Relaxed surfaces of PdCu (Pm-3m)

Miller indices refer to the conventional cell with roughly a = 3.0 Å. A slab's termination, or an adsorbate's site, needn't be the most stable one. Unless it was free, the lattice is the bulk crystal's, which may come from another functional.

A (110) slab (5 Cu and 5 Pd atoms), relaxed in r2SCAN:
10
Lattice="2.9799 0 0 0 4.2142 0 0 0 22.7084" pbc="T T F"
Cu 1.49 0 7.166
Pd 0 2.107 7.169
Cu 1.49 2.107 9.248
Pd 0 0 9.252
Cu 1.49 0 11.354
Pd 0 2.107 11.354
Pd 0 0 13.456
Cu 1.49 2.107 13.46
Cu 1.49 0 15.543
Pd 0 2.107 15.539

A (110) slab with H added as an adsorbate (20 Cu, 1 H and 20 Pd atoms), relaxed in r2SCAN with the first 24 atoms held:
41
Lattice="5.9598 4.2142 0 -5.9598 4.2142 0 0 0 22.7084" pbc="T T F"
Pd -2.98 2.107 5.919
Pd 0 2.107 5.919
Pd 2.98 2.107 5.919
Cu -4.47 4.214 5.916
Cu -1.49 4.214 5.916
Cu 1.49 4.214 5.916
Cu 4.47 4.214 5.916
Pd 0 6.321 5.919
Pd 0 0 8.002
Cu -1.49 2.107 7.998
Cu 1.49 2.107 7.998
Pd -2.98 4.214 8.002
Pd 0 4.214 8.002
Pd 2.98 4.214 8.002
Cu -1.49 6.321 7.998
Cu 1.49 6.321 7.998
Pd -2.98 2.107 10.104
Pd 0 2.107 10.104
Pd 2.98 2.107 10.104
Cu -4.47 4.214 10.104
Cu -1.49 4.214 10.104
Cu 1.49 4.214 10.104
Cu 4.47 4.214 10.104
Pd 0 6.321 10.104
Cu -1.49 2.096 12.215
Cu 1.489 2.092 12.212
Pd -2.982 4.197 12.208
Pd 0.003 4.197 12.208
Pd 2.984 4.196 12.21
Cu -1.49 6.3 12.209
Cu 1.491 6.306 12.212
Pd -0.005 8.41 12.21
Pd 0.006 2.055 14.323
Cu 4.47 4.127 14.329
Cu -4.473 4.152 14.285
Cu -1.49 4.169 14.298
Cu 1.493 4.152 14.285
Pd -2.99 6.259 14.277
Pd 0.01 6.259 14.277
Pd 2.974 6.27 14.323
H -1.49 1.503 15.08

A (110) slab with H added as an adsorbate (20 Cu, 1 H and 20 Pd atoms), relaxed in r2SCAN with the first 24 atoms held:
41
Lattice="5.9598 4.2142 0 -5.9598 4.2142 0 0 0 22.7084" pbc="T T F"
Pd -2.98 2.107 5.919
Pd 0 2.107 5.919
Pd 2.98 2.107 5.919
Cu -4.47 4.214 5.916
Cu -1.49 4.214 5.916
Cu 1.49 4.214 5.916
Cu 4.47 4.214 5.916
Pd 0 6.321 5.919
Pd 0 0 8.002
Cu -1.49 2.107 7.998
Cu 1.49 2.107 7.998
Pd -2.98 4.214 8.002
Pd 0 4.214 8.002
Pd 2.98 4.214 8.002
Cu -1.49 6.321 7.998
Cu 1.49 6.321 7.998
Pd -2.98 2.107 10.104
Pd 0 2.107 10.104
Pd 2.98 2.107 10.104
Cu -4.47 4.214 10.104
Cu -1.49 4.214 10.104
Cu 1.49 4.214 10.104
Cu 4.47 4.214 10.104
Pd 0 6.321 10.104
Cu -1.49 2.107 12.204
Cu 1.49 2.107 12.215
Pd -5.959 4.214 12.213
Pd -2.981 4.214 12.213
Pd 0.001 4.215 12.213
Pd 2.979 4.215 12.213
Cu -1.49 6.321 12.204
Cu 1.49 6.321 12.203
Pd -2.975 2.107 14.271
Pd -0.017 2.107 14.322
Cu -4.47 4.213 14.325
Cu -1.49 4.214 14.298
Cu 1.49 4.216 14.325
Cu 4.47 4.214 14.298
Pd -2.963 6.321 14.322
Pd -0.005 6.321 14.271
H 1.49 2.107 15.148

A (110) slab with H added as an adsorbate (20 Cu, 1 H and 20 Pd atoms), relaxed in r2SCAN with the first 24 atoms held:
41
Lattice="5.9598 4.2142 0 -5.9598 4.2142 0 0 0 22.7084" pbc="T T F"
Pd -2.98 2.107 5.919
Pd 0 2.107 5.919
Pd 2.98 2.107 5.919
Cu -4.47 4.214 5.916
Cu -1.49 4.214 5.916
Cu 1.49 4.214 5.916
Cu 4.47 4.214 5.916
Pd 0 6.321 5.919
Pd 0 0 8.002
Cu -1.49 2.107 7.998
Cu 1.49 2.107 7.998
Pd -2.98 4.214 8.002
Pd 0 4.214 8.002
Pd 2.98 4.214 8.002
Cu -1.49 6.321 7.998
Cu 1.49 6.321 7.998
Pd -2.98 2.107 10.104
Pd 0 2.107 10.104
Pd 2.98 2.107 10.104
Cu -4.47 4.214 10.104
Cu -1.49 4.214 10.104
Cu 1.49 4.214 10.104
Cu 4.47 4.214 10.104
Pd 0 6.321 10.104
Pd 0.011 0.008 12.221
Cu -1.483 2.11 12.208
Cu 1.492 2.124 12.208
Pd -2.98 4.218 12.19
Pd -0.011 4.222 12.221
Pd 2.98 4.231 12.224
Cu -1.492 6.338 12.208
Cu 1.483 6.324 12.208
Pd 0.004 2.105 14.282
Pd 2.98 2.145 14.289
Cu -4.465 4.229 14.313
Cu -1.495 4.229 14.313
Cu 1.473 4.215 14.299
Cu 4.487 4.215 14.299
Pd -0.004 6.32 14.282
Pd 2.98 6.309 14.309
H -2.98 3.655 15.055

A (110) slab with H added as an adsorbate (20 Cu, 1 H and 20 Pd atoms), relaxed in r2SCAN with the first 24 atoms held:
41
Lattice="5.9598 4.2142 0 -5.9598 4.2142 0 0 0 22.7084" pbc="T T F"
Pd -2.98 2.107 5.919
Pd 0 2.107 5.919
Pd 2.98 2.107 5.919
Cu -4.47 4.214 5.916
Cu -1.49 4.214 5.916
Cu 1.49 4.214 5.916
Cu 4.47 4.214 5.916
Pd 0 6.321 5.919
Pd 0 0 8.002
Cu -1.49 2.107 7.998
Cu 1.49 2.107 7.998
Pd -2.98 4.214 8.002
Pd 0 4.214 8.002
Pd 2.98 4.214 8.002
Cu -1.49 6.321 7.998
Cu 1.49 6.321 7.998
Pd -2.98 2.107 10.104
Pd 0 2.107 10.104
Pd 2.98 2.107 10.104
Cu -4.47 4.214 10.104
Cu -1.49 4.214 10.104
Cu 1.49 4.214 10.104
Cu 4.47 4.214 10.104
Pd 0 6.321 10.104
Pd 0 0.008 12.206
Cu -1.499 2.107 12.201
Cu 1.499 2.107 12.201
Pd -2.98 4.214 12.224
Pd 0 4.206 12.206
Pd 2.98 4.214 12.224
Cu -1.487 6.321 12.211
Cu 1.487 6.321 12.211
Pd 0 2.107 14.308
Cu -4.48 4.223 14.311
Cu -1.479 4.205 14.311
Cu 1.479 4.205 14.311
Cu 4.48 4.223 14.311
Pd -2.976 6.321 14.284
Pd 0 6.321 14.282
Pd 2.976 6.321 14.284
H 0 2.107 15.851
